Relaxed structures: amorphous Zr81Ti11La8 oxide

A learned potential made each cell by melting and quenching, and DFT then relaxed it at 0 K.

A cell of the glass, with its volume free (La2O65Ti4Zr27), relaxed in r2SCAN+rVV10:
98
Lattice="10.7822 0 0 0 10.7822 0 0 0 10.7822" pbc="T T T"
Ti 1.044 4.029 0.004
O 9.523 0.797 0.232
Zr 0.404 8.438 0.186
O 2.318 0.109 0.318
O 8.938 8.715 0.311
O 7.626 6.261 0.607
O 2.334 8.037 0.629
O 4.834 1.256 0.796
O 0.571 2.326 0.938
O 6.259 4.083 1.011
Ti 6.066 7.453 1.259
O 4.972 9.211 1.273
O 4.284 6.799 1.363
O 7.451 1.779 1.625
O 1.61 4.76 1.602
O 10.519 6.971 1.552
O 0.25 9.581 1.843
Zr 6.669 10.642 1.994
Zr 9.466 1.745 2.051
O 7.225 8.611 2.31
O 9.498 3.835 2.447
Zr 7.742 4.915 2.439
La 4.199 4.696 2.541
La 2.15 1.128 2.579
Zr 3.217 8.222 2.55
Zr 9.454 8.51 2.648
O 6.162 6.295 2.767
O 8.614 10.594 2.939
Zr 0.593 5.865 3.034
O 2.449 6.586 3.317
O 8.609 6.573 3.329
O 5.529 0.469 3.453
O 6.201 3.899 3.54
O 2.967 9.979 3.537
O 0.084 1.59 3.562
O 3.179 2.821 3.726
O 4.865 8.18 3.815
O 8.38 1.947 4.081
O 0.256 7.732 4.073
Zr 6.893 7.66 4.28
O 0.821 4.468 4.578
O 8.837 8.757 4.672
Zr 4.676 10.043 4.801
Zr 10.152 3.033 4.888
O 8.49 4.412 4.898
Zr 7.006 3.01 5.045
Zr 8.239 0.01 5.146
O 3.708 5.187 5.103
O 6.602 9.486 5.282
Zr 2.601 3.51 5.51
O 6.589 6.442 5.794
O 6.615 1.186 5.946
Zr 10.638 8.385 5.913
O 1.051 2.132 5.986
O 4.055 0.467 6.319
O 9.328 1.771 6.321
O 3.779 8.584 6.254
O 1.259 9.95 6.33
Zr 3.294 6.619 6.428
O 9.609 10.147 6.578
Zr 8.095 5.571 6.683
O 9.678 6.839 6.823
Ti 0.255 0.726 6.944
O 4.057 3.044 6.963
O 1.403 7.222 6.959
O 7.177 3.627 7.079
O 9.88 4.284 7.091
O 2.012 4.69 7.22
Zr 2.997 10.016 7.546
Zr 5.481 1.67 7.56
Zr 0.338 5.673 8.063
O 4.129 6.059 8.137
O 1.708 0.728 8.235
Zr 8.882 2.929 8.328
O 10.076 1.29 8.596
O 7.39 1.293 8.698
Zr 3.424 4.075 8.74
O 7.773 5.876 8.694
O 8.072 8.674 8.696
O 4.58 0.347 8.766
O 5.331 3.104 9.182
O 3.407 8.83 9.18
O 10.303 7.028 9.512
O 10.454 4.103 9.557
O 0.027 9.849 9.572
Zr 8.638 10.406 9.557
O 1.879 5.581 9.67
O 2.158 2.886 9.834
Ti 8.507 7.344 9.804
O 7.855 3.514 9.955
Zr 6.347 5.046 10.035
Zr 0.76 0.989 10.099
Zr 3.588 6.929 10.129
O 5.721 7.177 10.177
O 4.245 4.955 10.422
Zr 6.525 2.032 10.631
Zr 4.197 10.401 10.595
O 6.828 10.641 10.678

A cell of the glass, with its volume free (La4O66Ti3Zr27), relaxed in r2SCAN+rVV10:
100
Lattice="10.734 0 0 0 10.734 0 0 0 10.734" pbc="T T T"
Zr 9.719 1.138 0.029
O 2.57 8.309 0.052
O 10.707 9.389 0.315
Zr 5.958 2.37 0.353
Zr 10.089 4.532 0.357
Zr 6.914 9.979 0.552
Zr 2.124 2.59 0.713
O 1.421 4.466 0.688
Zr 9.852 7.668 0.799
O 0.911 0.899 0.878
Zr 2.369 6.32 0.872
O 7.889 8.183 0.927
O 4.527 6.724 1.045
O 4.12 2.807 1.224
Ti 4.087 8.869 1.186
O 3.289 10.533 1.19
O 8.58 0.231 1.445
O 9.069 5.765 1.628
O 9.677 2.918 1.704
O 6.236 0.911 1.861
Zr 5.08 4.832 2.048
O 0.806 7.062 2.008
O 5.773 9.088 2.017
O 6.888 3.389 2.104
O 3.123 5.326 2.556
La 1.065 9.672 2.591
O 6.54 6.007 2.715
O 3.257 8.35 2.737
O 1.772 2.661 2.815
O 9.618 8.349 2.861
Zr 7.418 7.962 3.028
Zr 7.928 1.128 3.194
Zr 8.144 4.663 3.151
Ti 10.7 2.676 3.332
La 4.152 1.135 3.413
O 10.247 0.859 3.609
O 10.369 4.772 3.787
O 4.798 3.746 3.881
O 7.694 9.945 3.93
Zr 10.47 6.821 4.043
O 2.079 0.193 4.243
O 8.791 2.777 4.17
O 8.419 6.661 4.307
La 2.589 4.245 4.611
O 1.507 7.973 4.574
O 5.936 7.958 4.588
O 6.434 1.383 4.687
Zr 3.792 8.125 4.694
O 4.586 10.064 4.736
O 7.254 4.469 5.014
O 0.581 2.829 5.119
Zr 0.661 0.725 5.519
Zr 6.434 10.084 5.555
Zr 5.837 3.191 5.658
O 3.535 6.196 5.682
O 3.996 2.329 5.846
O 10.491 6.772 6.096
Zr 9.217 3.493 6.159
O 10.632 9.687 6.178
La 6.741 6.547 6.378
O 3.246 8.755 6.606
Zr 1.293 8.113 6.681
O 9.974 1.747 6.958
O 8.023 10.636 6.964
O 1.887 1.108 7.059
O 6.278 8.73 7.082
O 7.454 2.753 7.16
O 5.439 4.625 7.167
O 8.413 5.16 7.193
O 5.404 0.402 7.295
O 10.713 4.188 7.406
O 2.617 3.586 7.652
Zr 3.296 5.474 7.782
Zr 3.759 1.659 7.87
O 1.528 6.407 7.859
Zr 9.644 9.797 8.037
Zr 0.802 2.496 8.185
Zr 10.082 6.063 8.174
Zr 4.671 9.107 8.205
O 4.483 7.098 8.261
O 9.191 7.893 8.305
Zr 7.08 1.059 8.395
O 0.967 9.06 8.46
Zr 7.032 4.274 8.817
O 3.388 10.495 8.834
O 5.445 2.607 8.91
O 6.705 6.256 9.008
O 0.073 0.538 9.106
O 8.914 4.827 9.54
O 2.452 1.912 9.575
O 8.369 10.547 9.596
O 3.482 5.521 9.851
O 7.836 2.393 9.998
O -0.001 2.852 10.047
Ti 5.179 6.542 9.975
Zr 1.732 10.184 10.007
O 5.894 0.468 10.054
O 0.086 6.357 10.231
O 5.342 8.585 10.17
O 5.888 4.557 10.713

A cell of the glass, with its volume free (La2O67Ti4Zr28), relaxed in r2SCAN+rVV10:
101
Lattice="10.7938 0 0 0 10.7938 0 0 0 10.7938" pbc="T T T"
O 4.762 1.983 0.011
O 7.907 6.919 0.009
O 2.445 0.762 0.064
O 4.235 5.927 0.4
Zr 5.96 6.863 0.747
Zr 5.975 3.5 0.843
Zr 8.732 8.798 0.755
O 1.114 3.997 0.985
O 0.038 9.966 1.073
O 8.686 4.347 1.198
O 4.739 10.566 1.25
O 7.648 10.474 1.344
Ti 3.524 9.123 1.426
Zr 2.713 5.162 1.481
Zr 3.49 1.477 1.641
O 10.063 7.469 1.612
O 4.079 3.606 1.764
O 1.885 7.061 1.91
O 9.651 1.474 2.082
Zr 10.379 3.363 2.137
O 6.352 5.251 2.12
O 4.833 8.051 2.14
O 7.383 7.866 2.237
O 1.354 1.84 2.294
O 6.588 2.32 2.334
O 2.592 10.192 2.583
Zr 8.313 5.957 2.913
Zr 7.875 0.87 2.984
O 10.265 5.253 2.96
Zr 0.466 10.73 3.002
O 2.07 4.784 3.448
Zr 0.649 6.823 3.502
O 3.626 1.942 3.653
O 9.354 10.27 3.705
Zr 6.208 8.468 3.903
O 0.559 8.878 4.009
O 6.384 10.531 3.968
Zr 1.914 2.877 4.221
O 8.059 4.369 4.219
O 10.626 3.055 4.268
La 5.693 3.926 4.326
O 9.461 7.162 4.363
O 6.84 6.617 4.473
O 1.343 0.71 4.761
O 8.266 1.69 4.812
O 4.338 8.155 4.768
La 3.817 10.769 5.041
Ti 9.7 9.028 5.068
O 7.86 8.844 5.331
O 1.647 6.874 5.38
O 5.405 1.934 5.46
O 4.09 5.147 5.625
Zr 9.167 3.423 5.705
Ti 3.574 6.873 5.911
Zr 6.87 0.805 6.049
O 2.117 2.81 6.188
Zr 8.081 6.709 6.169
O 9.634 5.319 6.386
O 5.572 10.063 6.476
O 10.239 10.251 6.552
Zr 0.888 0.929 6.785
O 6.786 5.23 6.77
O 9.849 7.868 6.861
O 2.936 0.416 7.094
O 7.512 2.64 7.099
O 10.159 2.265 7.185
Zr 0.598 6.493 7.177
O 2.661 6.128 7.445
Zr 3.106 4.102 7.492
O 4.331 7.827 7.457
O 7.758 0.177 7.813
O 0.915 4.573 7.78
O 7.498 7.927 7.769
O 4.665 2.714 7.964
Zr 5.83 9.026 8.204
Zr 9.046 9.352 8.232
Zr 6.279 4.085 8.269
O 4.556 5.19 8.594
Zr 8.717 1.962 8.733
O 1.279 7.636 8.728
O 1.246 0.716 8.775
O 8.468 4.101 8.897
Zr 3.401 1.225 8.958
O 2.46 3.12 9.23
O 4.955 10.652 9.186
Zr 3.508 6.899 9.269
O 9.61 0.224 9.463
Zr 0.74 4.139 9.702
O 5.216 7.897 9.912
O 9.879 8.474 9.866
O 7.342 9.488 9.865
O 10.27 5.801 9.997
O 7.176 2.093 10.168
O 6.541 4.901 10.246
O 10.293 2.597 10.268
O 1.977 5.783 10.324
Ti 8.546 5.22 10.368
Zr 0.386 0.762 10.61
Zr 6.273 0.307 10.699
Zr 0.72 7.511 10.744
O 2.67 8.499 10.721

A cell of the glass, with its volume free (La2O65Ti4Zr27), relaxed in r2SCAN+rVV10:
98
Lattice="10.657 0 0 0 10.657 0 0 0 10.657" pbc="T T T"
O 9.684 5.536 0.153
O 1.617 1.044 0.541
O 1.468 6.996 0.526
Zr 3.61 8.02 0.542
Zr 9.977 7.637 0.629
O 7.629 10.225 0.557
Zr 2.181 2.993 0.769
O 5.609 6.983 0.859
O 4.066 2.109 1.279
O 3.212 4.758 1.37
Zr 5.238 5.019 1.386
O 2.978 9.813 1.395
O 8.089 7.774 1.461
O 8.777 2.906 1.635
Ti 9.523 4.584 1.69
Zr 9.044 0.588 1.905
O 0.679 4.036 1.883
O 7.47 5.087 1.996
O 10.648 9.363 2.006
O 3.394 7.265 2.351
Zr 1.744 6.011 2.543
O 10.37 6.638 2.548
O 7.366 1.259 2.926
O 10.583 1.343 2.932
O 5.573 3.541 2.894
Zr 1.629 10.581 2.885
O 2.294 1.999 3.008
Zr 7.029 6.917 3.03
Ti 4.185 2.19 3.16
O 5.837 8.699 3.345
Zr 7.592 3.274 3.414
O 8.473 9.775 3.445
O 5.23 6.033 3.464
O 9.457 4.304 3.746
O 5.012 0.761 3.847
Ti 6.709 10.292 3.793
Zr 10.055 8.404 3.996
Zr 0.543 3.045 4.135
O 1.859 4.709 4.102
O 3.019 9.655 4.052
O 1.8 7.294 4.188
Zr 3.927 7.933 4.3
O 8.349 7.326 4.443
O 7.234 5.078 4.643
O 0.429 9.987 4.61
O 3.975 2.978 4.824
Zr 5.258 4.63 5.148
O 9.261 2.041 5.303
O 6.58 2.733 5.29
O 1.205 1.798 5.538
O 3.766 6.011 5.498
Zr 9.079 5.583 5.582
O 6.564 10.354 5.59
O 10.512 7.145 5.728
Zr 1.642 6.025 5.861
Zr 5.026 1.332 5.958
O 0.293 4.48 5.964
O 5.357 7.934 6.031
Zr 10.371 0.502 6.247
O 9.025 9.329 6.367
O 3.506 0.244 6.726
O 2.85 7.943 6.829
Zr 7.954 2.484 6.852
Zr 7.039 8.655 6.892
O 8.561 4.368 7.084
O 5.731 5.112 7.13
O 8.255 6.951 7.098
O 4.386 2.9 7.179
La 2.107 2.932 7.442
O 0.721 9.551 7.37
Ti 2.539 9.593 7.474
O 6.293 1.375 7.581
O 2.67 5.295 7.64
Zr 4.466 6.649 7.551
O 8.952 0.963 7.747
Zr 9.904 8.098 7.852
O 0.75 1.252 8.062
O 0.352 6.474 8.159
O 6.078 7.443 8.593
O 7.281 9.667 8.647
Zr 5.326 2.804 8.957
O 7.514 2.935 9
La 7.663 5.416 8.965
O 2.657 9.931 9.294
Zr 1.7 5.849 9.431
Zr 7.723 0.822 9.47
O 3.383 2.194 9.531
O 3.486 6.903 9.462
O 8.626 7.565 9.611
Zr 0.605 0.17 9.68
O 1.438 3.931 9.787
O 10.61 8.926 9.751
O 5.76 1.183 10.104
O 5.575 4.467 10.154
Zr 6.871 8.479 10.445
O 9.582 0.937 10.52
O 4.995 9.348 10.524
Zr 3.889 0.454 10.644

A cell of the glass, with its volume free (La4O66Ti3Zr27), relaxed in r2SCAN+rVV10:
100
Lattice="10.9433 0 0 0 10.9433 0 0 0 10.9433" pbc="T T T"
O 9.855 0.095 0.12
O 1.895 8.419 0.142
La 3.355 6.45 0.417
O 10.009 7.755 0.436
Zr 3.981 1.18 0.744
O 5.731 2.289 0.663
O 2.219 4.263 0.715
Zr 6.128 4.372 0.844
O 1.938 0.077 0.937
O 9.912 5.018 0.996
O 7.248 8.152 1.031
Zr 9.024 9.448 1.135
O 7.361 10.57 1.44
Ti 10.937 0.9 1.488
Zr 5.542 9.302 1.45
O 9.172 1.676 1.857
O 5.189 5.691 1.877
Ti 10.258 6.753 1.918
O 3.81 8.307 1.878
Zr 6.921 1.424 2.205
O 10.8 10.116 2.226
O 5.045 0.266 2.33
O 3.152 2.17 2.274
O 7.433 3.557 2.28
O 0.972 7.269 2.322
Zr 1.954 9.2 2.315
Zr 9.649 3.576 2.417
O 0.434 2.416 2.611
Zr 2.02 3.776 2.714
O 9.28 7.869 3.042
O 0.203 4.976 3.332
O 2.881 5.477 3.409
O 5.804 8.914 3.456
O 5.418 2.504 3.593
O 2.506 10.654 3.732
O 7.803 1.333 4.068
O 2.416 8.154 4.067
Zr 3.686 1.294 4.152
O 8.865 4.06 4.177
La 4.671 6.836 4.17
Zr 1.333 6.415 4.437
Zr 6.902 3.424 4.487
O 2.567 2.987 4.654
O 6.356 5.195 5.145
O 10.252 10.265 5.077
Zr 9.249 8.433 5.191
Zr 5.909 9.701 5.297
O 0.152 7.766 5.379
O 5.074 0.563 5.459
Zr 9.145 0.897 5.539
O 7.168 7.907 5.469
O 10.673 2.331 5.692
O 4.346 8.615 5.935
La 1.914 9.431 5.932
Zr 9.78 4.303 5.964
O 9.087 6.224 5.95
O 7.788 10.308 5.99
O 2.535 6.642 6.119
O 7.941 2.798 6.184
O 0.787 4.775 6.173
O 2.572 0.938 6.302
Zr 1.594 2.673 6.453
Zr 7.218 6.318 6.747
O 5.096 6.324 7.051
O 9.377 8.859 7.389
O 5.422 2.919 7.598
O 5.724 9.861 7.588
O 9.087 0.857 7.707
Zr 1.661 5.955 7.765
La 4.478 0.832 7.916
O 2.728 3.915 7.921
O 9.304 4.131 7.864
Zr 4.683 8.065 8.086
Zr 7.656 10.117 8.097
Zr 7.502 2.782 8.161
O 6.887 7.835 8.167
O 0.771 2.141 8.339
Zr 4.745 4.707 8.279
O 6.867 4.854 8.298
O 0.736 7.651 8.268
O 3.14 9.492 8.299
O 6.795 0.93 8.767
O 3.305 6.427 8.852
Ti 10.182 8.398 8.901
O 9.156 6.714 9.118
O 0.3 10.181 9.133
Zr 10.24 1.2 9.375
O 0.575 4.903 9.389
Zr 9.49 4.825 9.817
O 3.171 1.703 9.854
O 8.798 2.786 9.857
Zr 1.799 3.258 9.892
O 8.452 9.227 9.853
Zr 2.159 9.97 10.044
Zr 7.316 7.326 10.154
O 5.275 7.711 10.161
O 4.731 4.572 10.258
O 7.57 5.393 10.816
O 4.333 10.301 10.842
O 0.425 2.154 10.892

A cell of the glass, with its volume free (La2O65Ti4Zr27), relaxed in r2SCAN+rVV10:
98
Lattice="10.5686 0 0 0 10.5686 0 0 0 10.5686" pbc="T T T"
O 9.821 9.382 0.249
O 0.277 4.998 0.314
O 5.648 2.915 0.479
Zr 7.307 4.199 0.594
O 6.226 7.467 0.657
O 4.98 9.987 0.671
Zr 0.96 8.327 0.803
Zr 8.259 7.869 0.87
O 2.184 9.9 0.919
O 8.191 0.678 1.072
O 3.283 1.827 1.131
Zr 1.78 3.795 1.088
Zr 4.533 6.152 1.104
O 8.299 5.877 1.182
O 0.66 1.959 1.612
O 8.805 3.422 1.807
O 2.382 7.206 1.855
O 3.498 4.408 2.092
O 6.046 4.965 2.071
O 10.093 7.408 2.155
Zr 4.892 2.971 2.423
Zr 2.125 0.682 2.498
Zr 9.439 1.392 2.463
Zr 9.732 5.167 2.51
O 0.876 4.313 2.813
O 7.583 8.223 2.844
O 0.138 10.162 2.755
O 4.809 7.145 2.87
O 6.706 1.954 3.121
La 5.938 10.177 3.363
O 3.967 1.512 3.541
O 3.144 9.744 3.595
Zr 2.952 7.75 3.677
Zr 9.695 8.754 3.879
O 8.106 5.183 4.001
Zr 6.498 6.689 3.983
O 8.346 10.429 4.099
O 9.351 2.494 4.236
O 1.446 1.546 4.265
O 5.437 3.902 4.292
O 1.053 7.551 4.532
Zr 7.398 3.209 4.584
O 5.543 8.281 4.913
O 10.419 4.965 5.136
O 3.324 6.241 5.061
O 8.39 7.434 5.104
Zr 3.191 0.948 5.442
Zr 0.484 2.852 5.446
O 2.182 4.065 5.648
O 10.261 9.606 5.617
O 5.116 0.128 5.794
Zr 4.214 4.444 5.808
O 5.935 5.8 5.936
Ti 8.946 5.881 5.888
Zr 1.457 5.993 5.934
O 7.278 1.809 6.132
Zr 8.64 0.132 6.166
O 4.332 2.444 6.35
O 2.94 9.683 6.268
O 8.07 4.199 6.4
O 1.747 1.719 6.745
Zr 4.819 8.771 6.741
O 9.812 1.694 6.806
O 7.057 9.608 6.885
O 10.39 6.855 6.963
O 3.154 7.525 7.426
Zr 5.721 1.204 7.495
La 1.074 9.067 7.474
O 8.172 6.322 7.554
O 10.37 3.792 7.909
O 4.225 5.028 7.863
Zr 6.424 5.408 7.943
Zr 8.425 2.836 7.989
O 1.613 5.465 8.024
O 6.185 3.329 8.102
Zr 8.039 8.261 8.14
O 9.384 9.806 8.096
O 5.998 7.562 8.241
Zr 0.926 2.012 8.552
O 4.812 9.921 8.558
O 7.453 1.111 8.705
O 4.318 1.725 8.913
Ti 2.87 6.476 8.889
O 1.78 0.176 9.02
Zr 10.279 5.609 9.022
O 8.292 4.421 9.33
O 9.73 1.712 9.546
Zr 4.376 3.637 9.462
O 9.106 7.185 9.648
O 1.27 7.431 9.572
O 2.202 2.988 9.658
O 7.406 9.209 9.877
Ti 8.735 0.201 9.959
O 5.759 5.244 9.972
Ti 5.481 8.674 10.042
O 3.952 7.597 10.12
Zr 3.484 0.371 10.155
O 3.154 5.154 10.353
